Relaxed structures from a DFT study of an adlayer of PtCp on Pt(111)

They can include metastable forms and reference structures, such as a clean host or a free molecule. Learned potentials proposed many of the starting structures, and made any amorphous part.

A slab (C15H15Pt79), relaxed in rev-vdW-DF2 with the first 38 atoms held:
109
Lattice="12.1874 0 0 -6.0937 10.5546 0 0 0 27.5" pbc="T T F"
Pt 0 0 6
Pt 4.811 0.555 6
Pt 9.622 1.111 6
Pt 2.245 1.667 6
Pt 7.056 2.222 6
Pt -0.321 2.777 6
Pt 4.49 3.333 6
Pt 9.301 3.889 6
Pt 1.924 4.444 6
Pt 6.735 5 6
Pt -0.641 5.555 6
Pt 4.169 6.111 6
Pt -3.207 6.666 6
Pt 1.604 7.222 6
Pt 6.414 7.777 6
Pt -0.962 8.333 6
Pt 3.849 8.888 6
Pt -3.528 9.444 6
Pt 1.283 9.999 6
Pt 3.207 0.37 8.283
Pt 8.018 0.926 8.283
Pt 0.641 1.481 8.283
Pt 5.452 2.037 8.283
Pt 10.263 2.592 8.283
Pt 2.886 3.148 8.283
Pt 7.697 3.703 8.283
Pt 0.321 4.259 8.283
Pt 5.132 4.814 8.283
Pt -2.245 5.37 8.283
Pt 2.566 5.925 8.283
Pt 7.377 6.481 8.283
Pt 0 7.036 8.283
Pt 4.811 7.592 8.283
Pt -2.566 8.147 8.283
Pt 2.245 8.703 8.283
Pt -5.132 9.258 8.283
Pt -0.321 9.814 8.283
Pt 4.49 10.369 8.283
Pt 11.224 1.287 10.517
Pt 8.662 2.404 10.524
Pt 6.106 3.514 10.516
Pt 3.53 4.608 10.521
Pt 8.353 5.189 10.53
Pt 3.204 7.404 10.5
Pt 2.871 10.182 10.524
Pt 1.625 0.179 10.603
Pt 6.367 0.746 10.582
Pt 3.824 1.822 10.643
Pt 1.301 2.908 10.564
Pt -1.258 4.097 10.567
Pt 0.945 5.729 10.555
Pt 5.81 6.31 10.563
Pt -1.591 6.86 10.567
Pt -4.16 7.996 10.606
Pt 0.62 8.526 10.558
Pt 5.474 9.037 10.561
Pt -1.909 9.617 10.611
Pt 1.862 4.366 12.736
Pt 4.134 6.205 12.725
Pt 9.605 1.115 12.838
Pt -0.388 2.752 12.838
Pt 4.652 3.359 12.774
Pt 9.321 3.864 12.831
Pt 6.843 5.004 12.828
Pt -3.195 6.646 12.809
Pt 1.596 7.306 12.782
Pt 3.827 8.922 12.822
Pt 5.991 10.511 12.787
Pt 7.116 2.201 12.853
Pt 1.297 10.041 12.851
Pt 4.835 0.585 13.029
Pt -0.651 5.527 13.01
Pt -0.889 8.287 13.004
Pt -3.447 9.425 12.968
Pt 2.062 1.55 13.122
Pt 6.445 7.784 13.062
Pt 3.073 3.28 14.908
Pt 5.134 5.004 14.868
Pt 2.426 5.885 14.851
C -3.158 10.159 14.897
C -0.655 6.09 15.049
C -0.668 7.604 15.046
C 4.263 0.337 15.058
C 1.909 0.674 15.122
C 6.599 7.643 15.187
H 0.866 0.386 15.295
H -3.357 7.202 15.325
H -1.58 5.609 15.402
H -1.603 8.092 15.359
H 6.577 8.721 15.422
H -3.278 9.274 15.55
H -1 10.307 15.47
C 7.821 6.917 15.619
C 0.553 5.699 15.84
C 0.503 8.029 15.79
C 3.952 1.545 15.892
C 5.494 6.891 15.858
H 0.785 9.068 15.962
C 2.52 1.654 16.054
H 4.543 7.382 16.071
H 0.552 4.746 16.375
C 7.505 5.859 16.428
C 1.167 6.918 16.35
H 4.686 1.905 16.614
C 6.063 5.826 16.64
H 8.208 5.139 16.844
H 2 2.007 16.951
H 1.849 6.988 17.201
H 5.589 5.369 17.511

A slab (C15H15Pt79), relaxed in rev-vdW-DF2 with the first 38 atoms held:
109
Lattice="12.1874 0 0 -6.0937 10.5546 0 0 0 27.5" pbc="T T F"
Pt 0 0 6
Pt 4.811 0.555 6
Pt 9.622 1.111 6
Pt 2.245 1.667 6
Pt 7.056 2.222 6
Pt -0.321 2.777 6
Pt 4.49 3.333 6
Pt 9.301 3.889 6
Pt 1.924 4.444 6
Pt 6.735 5 6
Pt -0.641 5.555 6
Pt 4.169 6.111 6
Pt -3.207 6.666 6
Pt 1.604 7.222 6
Pt 6.414 7.777 6
Pt -0.962 8.333 6
Pt 3.849 8.888 6
Pt -3.528 9.444 6
Pt 1.283 9.999 6
Pt 3.207 0.37 8.283
Pt 8.018 0.926 8.283
Pt 0.641 1.481 8.283
Pt 5.452 2.037 8.283
Pt 10.263 2.592 8.283
Pt 2.886 3.148 8.283
Pt 7.697 3.703 8.283
Pt 0.321 4.259 8.283
Pt 5.132 4.814 8.283
Pt -2.245 5.37 8.283
Pt 2.566 5.925 8.283
Pt 7.377 6.481 8.283
Pt 0 7.036 8.283
Pt 4.811 7.592 8.283
Pt -2.566 8.147 8.283
Pt 2.245 8.703 8.283
Pt -5.132 9.258 8.283
Pt -0.321 9.814 8.283
Pt 4.49 10.369 8.283
Pt 1.6 0.181 10.517
Pt 11.198 1.291 10.533
Pt 1.281 2.961 10.526
Pt -1.285 4.059 10.532
Pt 8.341 5.159 10.529
Pt 5.769 6.275 10.541
Pt -1.603 6.823 10.525
Pt -4.174 7.943 10.54
Pt 5.457 9.055 10.531
Pt -1.916 9.609 10.498
Pt 6.453 0.726 10.596
Pt 3.87 1.851 10.567
Pt 8.61 2.399 10.611
Pt 6.096 3.5 10.649
Pt 3.567 4.57 10.6
Pt 0.996 5.748 10.574
Pt 3.207 7.366 10.575
Pt 0.678 8.505 10.555
Pt 2.878 10.176 10.57
Pt 12.172 0.022 12.829
Pt 4.825 0.43 12.758
Pt 2.172 1.618 12.814
Pt -0.331 2.762 12.844
Pt 1.897 4.381 12.844
Pt 6.889 5.029 12.805
Pt -0.613 5.517 12.834
Pt 4.139 6.018 12.812
Pt -3.11 6.67 12.818
Pt 6.406 7.845 12.822
Pt -0.946 8.293 12.773
Pt 3.829 8.963 12.789
Pt -3.527 9.451 12.796
Pt 9.614 1.144 12.87
Pt 9.354 3.861 12.863
Pt 1.603 7.168 13.009
Pt 1.318 9.95 13.001
Pt 7.018 2.226 13.111
Pt 4.408 3.145 13.105
Pt 4.633 7.634 14.884
H 4.19 1.331 15.045
C 4.737 2.287 15.034
Pt 5.386 4.973 14.955
Pt 7.368 6.773 15.024
C 1.529 7.73 15.045
C 1.399 9.238 15.048
C 6.255 2.233 15.094
H -1.865 7.788 15.322
H 0.4 9.643 15.28
H 0.638 7.182 15.388
H 6.671 1.287 15.48
C 2.756 7.426 15.848
C 2.515 9.75 15.81
C 6.586 3.413 15.945
C -2.739 7.556 15.93
H 8.804 0.253 15.987
C 4.299 3.308 16.011
H -3.847 9.505 15.954
H 7.615 3.665 16.2
H 3.257 3.434 16.303
C -3.78 8.466 16.27
C 3.28 8.692 16.341
H -2.463 5.369 16.374
H 2.797 6.489 16.409
C -3.061 6.272 16.486
C 5.437 3.813 16.724
C 7.439 7.757 17.056
C 7.899 6.399 17.201
H 3.971 8.82 17.178
H 6.549 8.183 17.511
H 5.427 4.353 17.67
H 7.409 5.621 17.778

A slab (C15H15Pt79), relaxed in rev-vdW-DF2 with the first 38 atoms held:
109
Lattice="12.1874 0 0 -6.0937 10.5546 0 0 0 27.5" pbc="T T F"
Pt 0 0 6
Pt 4.811 0.555 6
Pt 9.622 1.111 6
Pt 2.245 1.667 6
Pt 7.056 2.222 6
Pt -0.321 2.777 6
Pt 4.49 3.333 6
Pt 9.301 3.889 6
Pt 1.924 4.444 6
Pt 6.735 5 6
Pt -0.641 5.555 6
Pt 4.169 6.111 6
Pt -3.207 6.666 6
Pt 1.604 7.222 6
Pt 6.414 7.777 6
Pt -0.962 8.333 6
Pt 3.849 8.888 6
Pt -3.528 9.444 6
Pt 1.283 9.999 6
Pt 3.207 0.37 8.283
Pt 8.018 0.926 8.283
Pt 0.641 1.481 8.283
Pt 5.452 2.037 8.283
Pt 10.263 2.592 8.283
Pt 2.886 3.148 8.283
Pt 7.697 3.703 8.283
Pt 0.321 4.259 8.283
Pt 5.132 4.814 8.283
Pt -2.245 5.37 8.283
Pt 2.566 5.925 8.283
Pt 7.377 6.481 8.283
Pt 0 7.036 8.283
Pt 4.811 7.592 8.283
Pt -2.566 8.147 8.283
Pt 2.245 8.703 8.283
Pt -5.132 9.258 8.283
Pt -0.321 9.814 8.283
Pt 4.49 10.369 8.283
Pt 11.223 1.287 10.517
Pt 8.661 2.405 10.524
Pt 6.106 3.515 10.516
Pt 3.53 4.608 10.521
Pt 8.352 5.189 10.53
Pt 3.203 7.405 10.499
Pt 2.87 10.183 10.524
Pt 1.624 0.18 10.603
Pt 6.367 0.746 10.582
Pt 3.823 1.823 10.643
Pt 1.3 2.908 10.564
Pt -1.258 4.097 10.567
Pt 0.944 5.729 10.554
Pt 5.81 6.31 10.564
Pt -1.591 6.86 10.567
Pt -4.16 7.997 10.606
Pt 0.619 8.527 10.558
Pt 5.474 9.037 10.56
Pt -1.909 9.617 10.611
Pt 1.861 4.365 12.735
Pt 4.131 6.206 12.724
Pt 9.604 1.116 12.838
Pt -0.39 2.752 12.837
Pt 4.652 3.36 12.775
Pt 9.32 3.865 12.831
Pt 6.842 5.005 12.83
Pt -3.196 6.647 12.808
Pt 1.594 7.307 12.782
Pt 3.825 8.923 12.821
Pt 5.99 10.511 12.787
Pt 7.115 2.201 12.853
Pt 1.296 10.041 12.851
Pt 4.834 0.585 13.029
Pt -0.653 5.528 13.008
Pt -0.89 8.287 13.004
Pt -3.448 9.424 12.969
Pt 2.061 1.549 13.123
Pt 6.444 7.784 13.062
Pt 3.071 3.28 14.908
Pt 5.126 5.009 14.868
Pt 2.418 5.882 14.851
C -3.159 10.158 14.897
C -0.662 6.09 15.047
C -0.676 7.604 15.046
C 4.262 0.337 15.058
C 1.908 0.673 15.122
C 6.584 7.65 15.188
H 0.866 0.386 15.296
H -1.588 5.607 15.396
H -3.376 7.199 15.351
H -1.611 8.091 15.357
H 6.563 8.729 15.417
H -1 10.306 15.468
C 7.799 6.923 15.639
H -3.278 9.274 15.551
C 0.544 5.697 15.839
C 0.494 8.026 15.794
C 3.951 1.544 15.891
C 5.469 6.905 15.851
H 4.515 7.398 16.046
H 0.775 9.065 15.969
C 2.519 1.654 16.054
H 0.543 4.743 16.371
C 1.158 6.915 16.351
C 7.469 5.874 16.454
H 4.686 1.905 16.614
C 6.026 5.846 16.649
H 8.165 5.155 16.886
H 2 2.006 16.951
H 1.84 6.982 17.203
H 5.538 5.397 17.516

A slab (C20H20Pt80), relaxed in rev-vdW-DF2 with the first 38 atoms held:
120
Lattice="12.1874 0 0 -6.0937 10.5546 0 0 0 27.5" pbc="T T F"
Pt 0 0 6
Pt 4.811 0.555 6
Pt 9.622 1.111 6
Pt 2.245 1.667 6
Pt 7.056 2.222 6
Pt -0.321 2.777 6
Pt 4.49 3.333 6
Pt 9.301 3.889 6
Pt 1.924 4.444 6
Pt 6.735 5 6
Pt -0.641 5.555 6
Pt 4.169 6.111 6
Pt -3.207 6.666 6
Pt 1.604 7.222 6
Pt 6.414 7.777 6
Pt -0.962 8.333 6
Pt 3.849 8.888 6
Pt -3.528 9.444 6
Pt 1.283 9.999 6
Pt 3.207 0.37 8.283
Pt 8.018 0.926 8.283
Pt 0.641 1.481 8.283
Pt 5.452 2.037 8.283
Pt 10.263 2.592 8.283
Pt 2.886 3.148 8.283
Pt 7.697 3.703 8.283
Pt 0.321 4.259 8.283
Pt 5.132 4.814 8.283
Pt -2.245 5.37 8.283
Pt 2.566 5.925 8.283
Pt 7.377 6.481 8.283
Pt 0 7.036 8.283
Pt 4.811 7.592 8.283
Pt -2.566 8.147 8.283
Pt 2.245 8.703 8.283
Pt -5.132 9.258 8.283
Pt -0.321 9.814 8.283
Pt 4.49 10.369 8.283
Pt 1.275 2.949 10.512
Pt 6.102 3.512 10.529
Pt 3.536 4.626 10.525
Pt 8.332 5.183 10.542
Pt 3.214 7.41 10.524
Pt 0.645 8.513 10.539
Pt 1.611 0.164 10.559
Pt 6.383 0.732 10.559
Pt 11.212 1.276 10.557
Pt 3.851 1.834 10.567
Pt 8.679 2.383 10.559
Pt -1.271 4.099 10.569
Pt 0.946 5.741 10.575
Pt 5.802 6.313 10.584
Pt -1.603 6.835 10.558
Pt -4.165 7.99 10.634
Pt 5.477 9.043 10.595
Pt -1.938 9.614 10.574
Pt 2.895 10.196 10.562
Pt 2.221 1.581 12.787
Pt 7.099 2.195 12.83
Pt -0.379 2.774 12.81
Pt 4.593 3.32 12.794
Pt 9.316 3.881 12.821
Pt 1.887 4.343 12.752
Pt 4.105 6.186 12.776
Pt -3.197 6.655 12.837
Pt 1.571 7.279 12.839
Pt -0.951 8.315 12.827
Pt 1.275 10.012 12.827
Pt 6.05 10.463 12.83
Pt 6.81 4.978 12.861
Pt 3.829 8.905 12.851
Pt 4.827 0.54 12.966
Pt 9.616 1.098 13.031
Pt -0.639 5.562 13.053
Pt 6.443 7.726 13.093
Pt -3.501 9.466 13.092
Pt 0.633 1.46 14.899
Pt 2.97 3.038 14.921
Pt 5.057 4.892 14.905
Pt 2.441 5.797 14.899
C 4.393 0.27 15.003
C 9.68 1.155 15.138
C -3.013 10.068 15.088
C -0.618 5.834 15.168
C 6.601 7.533 15.211
H 8.706 1.648 15.32
H -1.4 7.967 15.269
H -0.819 10.242 15.317
H -1.55 5.295 15.411
H -3.354 7.092 15.376
H 6.581 8.611 15.442
C -0.611 7.269 15.545
H -2.919 9.063 15.523
C 7.819 6.803 15.648
H 3.031 9.545 15.56
C 10.819 1.941 15.718
C 4.229 1.513 15.809
H -1.425 3.028 15.782
C 3.717 10.369 15.765
C 2.15 0.353 15.942
C 0.592 5.286 15.864
C 5.489 6.779 15.87
H 0.64 4.23 16.139
H 4.541 7.275 16.09
H 5.11 2.027 16.201
C 0.467 7.566 16.339
C 7.494 5.742 16.449
C 2.951 1.49 16.458
C 6.05 5.708 16.649
C 1.223 6.35 16.602
C 4.774 10.348 16.624
C 11.513 1.109 16.651
H 0.723 8.551 16.73
H -4.505 10.332 16.687
H 8.195 5.027 16.879
H 5.096 9.496 17.224
H 2.733 1.961 17.42
H -0.12 1.48 17.515
H 5.575 5.261 17.525
H 1.839 6.209 17.494

A slab (C20H20Pt80), relaxed in rev-vdW-DF2 with the first 38 atoms held:
120
Lattice="12.1874 0 0 -6.0937 10.5546 0 0 0 27.5" pbc="T T F"
Pt 0 0 6
Pt 4.811 0.555 6
Pt 9.622 1.111 6
Pt 2.245 1.667 6
Pt 7.056 2.222 6
Pt -0.321 2.777 6
Pt 4.49 3.333 6
Pt 9.301 3.889 6
Pt 1.924 4.444 6
Pt 6.735 5 6
Pt -0.641 5.555 6
Pt 4.169 6.111 6
Pt -3.207 6.666 6
Pt 1.604 7.222 6
Pt 6.414 7.777 6
Pt -0.962 8.333 6
Pt 3.849 8.888 6
Pt -3.528 9.444 6
Pt 1.283 9.999 6
Pt 3.207 0.37 8.283
Pt 8.018 0.926 8.283
Pt 0.641 1.481 8.283
Pt 5.452 2.037 8.283
Pt 10.263 2.592 8.283
Pt 2.886 3.148 8.283
Pt 7.697 3.703 8.283
Pt 0.321 4.259 8.283
Pt 5.132 4.814 8.283
Pt -2.245 5.37 8.283
Pt 2.566 5.925 8.283
Pt 7.377 6.481 8.283
Pt 0 7.036 8.283
Pt 4.811 7.592 8.283
Pt -2.566 8.147 8.283
Pt 2.245 8.703 8.283
Pt -5.132 9.258 8.283
Pt -0.321 9.814 8.283
Pt 4.49 10.369 8.283
Pt 1.611 0.152 10.547
Pt 6.382 0.738 10.549
Pt 11.214 1.271 10.55
Pt 8.677 2.38 10.547
Pt 1.282 2.952 10.511
Pt 3.539 4.634 10.52
Pt 3.208 7.414 10.509
Pt 0.628 8.511 10.526
Pt 3.858 1.836 10.553
Pt 6.125 3.546 10.569
Pt -1.263 4.098 10.555
Pt 8.332 5.189 10.595
Pt 0.934 5.746 10.572
Pt 5.817 6.276 10.637
Pt -1.636 6.822 10.606
Pt -4.158 7.973 10.625
Pt 5.478 9.018 10.581
Pt -1.939 9.612 10.571
Pt 2.896 10.193 10.555
Pt 2.216 1.579 12.77
Pt 7.093 2.154 12.822
Pt -0.348 2.76 12.804
Pt 4.566 3.298 12.757
Pt 9.388 3.832 12.769
Pt 1.889 4.361 12.753
Pt 4.071 6.199 12.769
Pt 1.55 7.288 12.822
Pt -0.951 8.318 12.823
Pt 3.823 8.903 12.848
Pt 1.273 10 12.815
Pt 6.049 10.458 12.807
Pt 4.829 0.536 12.963
Pt 9.621 1.078 13.02
Pt -3.235 6.717 12.981
Pt 6.383 7.729 13.034
Pt 6.926 4.866 13.141
Pt -0.645 5.566 13.078
Pt -3.501 9.489 13.075
Pt 0.627 1.424 14.893
Pt 2.931 3.031 14.906
Pt 4.92 4.874 14.916
Pt 2.416 5.853 14.895
C 8.173 6.606 14.913
C 4.393 0.275 14.997
C 9.677 1.101 15.129
C 7.759 5.182 15.138
C 6.872 7.387 15.069
C -3.008 10.063 15.081
C -0.605 5.823 15.199
H 8.698 1.58 15.32
H 8.533 4.426 15.315
H -1.386 7.959 15.281
H -0.817 10.255 15.322
H -1.528 5.271 15.448
H 6.956 8.409 15.46
H -2.904 9.052 15.501
H 3.041 9.474 15.498
H -3.191 6.952 15.566
C -0.609 7.259 15.582
C 10.814 1.876 15.73
C 3.724 10.297 15.717
C 4.216 1.521 15.797
H -1.429 2.961 15.824
C 2.152 0.339 15.94
C 0.605 5.283 15.9
C 5.983 6.514 15.905
C 6.602 5.22 16.07
H 5.091 2.048 16.182
H 0.667 4.226 16.166
C 0.463 7.56 16.38
C 2.941 1.487 16.451
C 11.517 1.02 16.633
C 1.23 6.349 16.638
H 5.297 6.965 16.624
C 4.79 10.255 16.564
H -4.493 10.313 16.69
H 0.716 8.547 16.766
H 6.558 4.598 16.97
H 5.127 9.382 17.124
H 2.721 1.961 17.41
H -0.118 1.369 17.508
H 1.86 6.21 17.519

A slab (C20H20Pt80), relaxed in rev-vdW-DF2 with the first 38 atoms held:
120
Lattice="12.1874 0 0 -6.0937 10.5546 0 0 0 27.5" pbc="T T F"
Pt 0 0 6
Pt 4.811 0.555 6
Pt 9.622 1.111 6
Pt 2.245 1.667 6
Pt 7.056 2.222 6
Pt -0.321 2.777 6
Pt 4.49 3.333 6
Pt 9.301 3.889 6
Pt 1.924 4.444 6
Pt 6.735 5 6
Pt -0.641 5.555 6
Pt 4.169 6.111 6
Pt -3.207 6.666 6
Pt 1.604 7.222 6
Pt 6.414 7.777 6
Pt -0.962 8.333 6
Pt 3.849 8.888 6
Pt -3.528 9.444 6
Pt 1.283 9.999 6
Pt 3.207 0.37 8.283
Pt 8.018 0.926 8.283
Pt 0.641 1.481 8.283
Pt 5.452 2.037 8.283
Pt 10.263 2.592 8.283
Pt 2.886 3.148 8.283
Pt 7.697 3.703 8.283
Pt 0.321 4.259 8.283
Pt 5.132 4.814 8.283
Pt -2.245 5.37 8.283
Pt 2.566 5.925 8.283
Pt 7.377 6.481 8.283
Pt 0 7.036 8.283
Pt 4.811 7.592 8.283
Pt -2.566 8.147 8.283
Pt 2.245 8.703 8.283
Pt -5.132 9.258 8.283
Pt -0.321 9.814 8.283
Pt 4.49 10.369 8.283
Pt 1.6 0.187 10.514
Pt 8.341 5.164 10.517
Pt 5.764 6.28 10.541
Pt -1.604 6.832 10.525
Pt -4.183 7.947 10.542
Pt 5.456 9.059 10.53
Pt -1.92 9.619 10.501
Pt 6.449 0.723 10.615
Pt 11.204 1.313 10.557
Pt 3.86 1.861 10.571
Pt 8.602 2.403 10.595
Pt 1.256 2.963 10.562
Pt 6.087 3.501 10.646
Pt -1.273 4.05 10.565
Pt 3.56 4.575 10.603
Pt 0.991 5.754 10.561
Pt 3.21 7.367 10.578
Pt 0.671 8.517 10.561
Pt 2.874 10.177 10.555
Pt 0.006 0.017 12.809
Pt 4.812 0.455 12.775
Pt 9.531 1.198 12.814
Pt 2.174 1.618 12.816
Pt 9.32 3.908 12.839
Pt 1.891 4.408 12.831
Pt 6.865 5.046 12.794
Pt -0.618 5.547 12.826
Pt 4.131 6.032 12.84
Pt -3.115 6.679 12.815
Pt 6.396 7.838 12.835
Pt -0.957 8.317 12.793
Pt 3.788 8.934 12.766
Pt -3.523 9.448 12.795
Pt -0.357 2.769 13.035
Pt 1.588 7.201 12.988
Pt 6.973 2.244 13.118
Pt 4.387 3.171 13.147
Pt 1.285 9.959 13.082
Pt 4.384 10.401 14.882
Pt 5.417 5.004 14.972
Pt 7.408 6.797 15.027
Pt 4.665 7.666 14.952
C 1.55 7.752 15.013
H 4.19 1.388 15.111
C 4.746 2.339 15.087
C 6.266 2.261 15.115
C 1.505 9.269 15.089
C -0.441 2.685 15.15
H -0.587 3.765 15.341
H 0.618 7.261 15.339
H -1.711 7.375 15.418
H 6.677 1.305 15.482
H 1.793 2.504 15.451
H 0.547 9.648 15.487
C 0.808 2.119 15.71
H -3.398 9.453 15.681
C 10.663 1.836 15.755
C 2.72 7.312 15.826
H 9.655 2.236 15.881
C 2.688 9.697 15.946
C 6.638 3.434 15.958
C -2.638 7.366 15.989
C 4.352 3.369 16.076
C -3.529 8.47 16.131
H 7.674 3.683 16.184
H 2.747 6.296 16.226
H 3.329 3.514 16.42
C 3.3 8.45 16.476
C 11.28 0.884 16.64
C 0.537 1.079 16.55
H -2.749 5.254 16.738
C -3.199 6.241 16.67
H 2.464 10.489 16.677
C 5.516 3.858 16.756
C 7.539 8.039 16.916
H 1.276 0.481 17.083
H 6.696 8.653 17.219
C 7.75 6.656 17.254
H 3.807 8.424 17.444
H 10.797 0.451 17.52
H 5.538 4.407 17.697
H 7.101 6.053 17.883

A slab (C25H25Pt81), relaxed in rev-vdW-DF2 with the first 38 atoms held:
131
Lattice="12.1874 0 0 -6.0937 10.5546 0 0 0 27.5" pbc="T T F"
Pt 0 0 6
Pt 4.811 0.555 6
Pt 9.622 1.111 6
Pt 2.245 1.667 6
Pt 7.056 2.222 6
Pt -0.321 2.777 6
Pt 4.49 3.333 6
Pt 9.301 3.889 6
Pt 1.924 4.444 6
Pt 6.735 5 6
Pt -0.641 5.555 6
Pt 4.169 6.111 6
Pt -3.207 6.666 6
Pt 1.604 7.222 6
Pt 6.414 7.777 6
Pt -0.962 8.333 6
Pt 3.849 8.888 6
Pt -3.528 9.444 6
Pt 1.283 9.999 6
Pt 3.207 0.37 8.283
Pt 8.018 0.926 8.283
Pt 0.641 1.481 8.283
Pt 5.452 2.037 8.283
Pt 10.263 2.592 8.283
Pt 2.886 3.148 8.283
Pt 7.697 3.703 8.283
Pt 0.321 4.259 8.283
Pt 5.132 4.814 8.283
Pt -2.245 5.37 8.283
Pt 2.566 5.925 8.283
Pt 7.377 6.481 8.283
Pt 0 7.036 8.283
Pt 4.811 7.592 8.283
Pt -2.566 8.147 8.283
Pt 2.245 8.703 8.283
Pt -5.132 9.258 8.283
Pt -0.321 9.814 8.283
Pt 4.49 10.369 8.283
Pt 11.23 1.276 10.547
Pt 8.656 2.383 10.527
Pt 6.095 3.526 10.542
Pt -1.268 4.049 10.51
Pt 3.546 4.639 10.546
Pt 8.343 5.192 10.535
Pt 0.97 5.716 10.533
Pt -1.608 6.863 10.545
Pt 3.208 7.401 10.54
Pt 0.627 8.511 10.55
Pt 1.618 0.171 10.572
Pt 6.383 0.743 10.582
Pt 3.849 1.843 10.56
Pt 1.305 2.918 10.587
Pt 5.796 6.295 10.573
Pt -4.177 7.989 10.622
Pt 5.456 9.066 10.552
Pt -1.923 9.612 10.609
Pt 2.898 10.171 10.574
Pt 9.32 3.879 12.73
Pt 7.027 2.171 12.811
Pt -0.234 2.755 12.839
Pt 4.494 3.334 12.843
Pt -0.552 5.531 12.762
Pt -3.242 6.739 12.827
Pt 1.614 7.191 12.83
Pt 1.275 9.977 12.829
Pt 0.002 0.001 12.851
Pt 9.614 1.049 12.872
Pt 1.971 4.423 12.855
Pt 6.699 5.039 12.865
Pt 4.148 6.066 12.874
Pt 6.425 7.814 12.919
Pt 3.816 8.89 12.881
Pt 4.812 0.55 12.951
Pt 2.26 1.681 12.953
Pt -0.938 8.294 12.957
Pt -3.533 9.463 12.998
Pt -2.201 5.349 14.836
Pt 10.28 2.683 14.915
Pt 7.791 3.692 14.898
Pt 4.751 7.55 14.891
Pt 3.202 0.444 15.048
C -0.786 8.095 15.043
H 1.459 7.875 15.24
H -0.862 9.171 15.258
H 6.368 1.478 15.369
C 0.475 7.472 15.494
H 0.58 2.737 15.657
C -1.859 7.279 15.698
H 11.328 0.461 15.776
H 5.315 3.888 15.875
H -2.839 7.713 15.874
C 6.788 2.201 16.072
C -0.278 2.579 16.316
C 0.215 6.413 16.322
C 11.179 1.321 16.432
C 6.206 3.503 16.375
C -1.226 6.287 16.526
H 6.357 9.277 16.588
H 6.868 6.612 16.722
C 5.62 8.496 16.712
H 3.662 9.612 16.663
H 0.959 5.748 16.759
C 5.892 7.087 16.786
C 4.198 8.674 16.761
C 1.946 0.537 16.942
H 0.868 0.577 16.913
H 2.514 2.715 16.88
C 4.635 6.411 16.896
C 3.594 7.387 16.896
C 2.816 1.674 16.953
H 4.482 5.34 16.963
H 2.532 7.192 16.983
C 4.143 1.196 17.11
H -3.715 8.904 17.119
C -3.343 9.921 17.063
H 5.023 1.812 17.21
C 7.595 1.827 17.202
C -1.981 10.327 17.158
H 8.133 0.889 17.282
H -1.12 9.677 17.284
H -1.669 5.838 17.418
C -0.444 3.263 17.576
C 6.683 3.867 17.681
C 10.636 1.279 17.751
H -0.006 4.222 17.834
H 10.065 0.465 18.189
C 7.512 2.839 18.166
H 6.449 4.784 18.216
C -1.199 2.461 18.43
H 8.037 2.853 19.12
H -1.488 2.713 19.449
